Relaxed structures from a DFT study of the gas-phase oxidative addition CoCp(CO) + N2H4 → Co(NH2)2Cp(CO)

They can include metastable forms and fragments. Learned potentials proposed many of the starting structures.

A free molecule (6 C, 1 Co, 9 H, 2 N and 1 O atoms, singlet), relaxed in ωB97X-D3(BJ):
19
pbc="F F F"
Co 0.092 -0.346 -0.029
C -1.44 0.666 -1.072
H -2.07 0.188 -1.823
C -1.694 0.696 0.332
H -2.564 0.279 0.838
C -0.612 1.402 0.946
H -0.486 1.568 2.015
C 0.31 1.767 -0.058
H 1.279 2.237 0.101
C -0.193 1.299 -1.314
H 0.301 1.4 -2.279
C -0.203 -1.988 -0.628
O -0.332 -3.062 -0.969
N 0.448 -1.295 1.597
H -0.319 -1.126 2.244
H 1.252 -0.813 1.995
N 1.934 -0.618 -0.446
H 2.235 -1.484 -0.004
H 2.063 -0.773 -1.445

The reactants' complex (6 C, 1 Co, 9 H, 2 N and 1 O atoms, triplet), relaxed in ωB97X-D3(BJ):
19
pbc="F F F"
Co 0.359 0.678 0.053
C -0.079 -1.239 1.094
H -0.996 -1.43 1.653
C 0.161 -1.548 -0.274
H -0.547 -2.005 -0.968
C 1.502 -1.181 -0.584
H 1.994 -1.306 -1.548
C 2.099 -0.668 0.602
H 3.122 -0.302 0.696
C 1.12 -0.676 1.632
H 1.272 -0.36 2.664
C 1.362 2.102 -0.475
O 2.149 2.873 -0.792
N -2.728 0.434 -0.207
H -2.351 -0.491 -0.042
H -3.436 0.373 -0.932
N -1.642 1.262 -0.62
H -1.52 1.271 -1.629
H -1.84 2.212 -0.324
